Relaxed structures: TiN(001) on YF3(010) (β-YF3 structure)

The metal film is strained to fit the substrate, and the learned potential PET-MAD placed it. DFT then relaxed the substrate's upper half and the film's two nearest planes, with the rest of the film rigid.

The substrate's slab alone (48 F and 16 Y atoms), relaxed in r2SCAN+rVV10:
64
Lattice="4.3468 0 0 0 12.7287 0 0 0 32.5187" pbc="T T F"
F 3.74 1.011 5.5
F 2.777 4.194 5.5
F 3.74 7.376 5.5
F 2.777 10.558 5.5
F 1.718 0.136 6.714
F 0.452 3.318 6.714
F 1.718 6.5 6.714
F 0.452 9.683 6.714
Y 2.52 2.38 6.757
Y 3.997 5.563 6.757
Y 2.52 8.745 6.757
Y 3.997 11.927 6.757
F 3.788 1.054 8.074
F 2.729 4.236 8.074
F 3.788 7.418 8.074
F 2.729 10.6 8.074
F 1.644 2.139 8.891
F 0.527 5.321 8.892
F 1.644 8.503 8.891
F 0.527 11.685 8.892
Y 0.281 0.831 10.19
F 3.969 3.042 10.198
Y 1.89 4.013 10.191
F 2.55 6.225 10.197
Y 0.281 7.196 10.19
F 3.969 9.407 10.198
Y 1.89 10.378 10.191
F 2.55 12.589 10.197
F 1.66 2.126 11.468
F 0.514 5.308 11.468
F 1.66 8.49 11.468
F 0.514 11.672 11.468
F 3.833 1.056 12.332
F 2.687 4.239 12.332
F 3.833 7.421 12.332
F 2.687 10.603 12.332
F 1.796 0.137 13.6
Y 2.455 2.349 13.607
F 0.376 3.32 13.6
Y 4.064 5.531 13.607
F 1.796 6.502 13.6
Y 2.455 8.713 13.607
F 0.376 9.684 13.6
Y 4.064 11.895 13.607
F 3.817 1.04 14.906
F 2.7 4.222 14.906
F 3.817 7.404 14.906
F 2.7 10.586 14.906
F 1.614 2.123 15.72
F 0.556 5.306 15.72
F 1.614 8.488 15.72
F 0.556 11.67 15.72
Y 0.347 0.795 17.037
Y 1.823 3.978 17.036
Y 0.347 7.16 17.037
Y 1.823 10.342 17.036
F 3.891 3.04 17.08
F 2.625 6.222 17.08
F 3.891 9.405 17.08
F 2.625 12.587 17.08
F 1.566 2.165 18.293
F 0.604 5.347 18.293
F 1.566 8.529 18.293
F 0.604 11.711 18.293

The strained film alone (24 N and 24 Ti atoms), relaxed in r2SCAN+rVV10:
48
Lattice="4.3468 0 0 0 12.7287 0 0 0 32.5187" pbc="T T F"
N 0.179 0.211 20.431
N 2.352 2.332 20.431
N 0.179 4.454 20.431
N 2.352 6.575 20.431
N 0.179 8.697 20.431
N 2.352 10.818 20.431
Ti 2.352 0.211 20.582
Ti 0.179 2.332 20.582
Ti 2.352 4.454 20.582
Ti 0.179 6.575 20.582
Ti 2.352 8.697 20.582
Ti 0.179 10.818 20.582
Ti 0.179 0.211 22.574
N 2.352 0.211 22.56
N 0.179 2.332 22.56
Ti 2.352 2.332 22.574
Ti 0.179 4.454 22.574
N 2.352 4.454 22.56
N 0.179 6.575 22.56
Ti 2.352 6.575 22.574
Ti 0.179 8.697 22.574
N 2.352 8.697 22.56
N 0.179 10.818 22.56
Ti 2.352 10.818 22.574
N 0.178 0.21 24.673
Ti 2.352 0.21 24.673
Ti 0.178 2.332 24.673
N 2.352 2.332 24.673
N 0.178 4.453 24.673
Ti 2.352 4.453 24.673
Ti 0.178 6.575 24.673
N 2.352 6.575 24.673
N 0.178 8.696 24.673
Ti 2.352 8.696 24.673
Ti 0.178 10.818 24.673
N 2.352 10.818 24.673
Ti 0.178 0.21 26.786
N 2.352 0.21 26.786
N 0.178 2.332 26.786
Ti 2.352 2.332 26.786
Ti 0.178 4.453 26.786
N 2.352 4.453 26.786
N 0.178 6.575 26.786
Ti 2.352 6.575 26.786
Ti 0.178 8.696 26.786
N 2.352 8.696 26.786
N 0.178 10.818 26.786
Ti 2.352 10.818 26.786
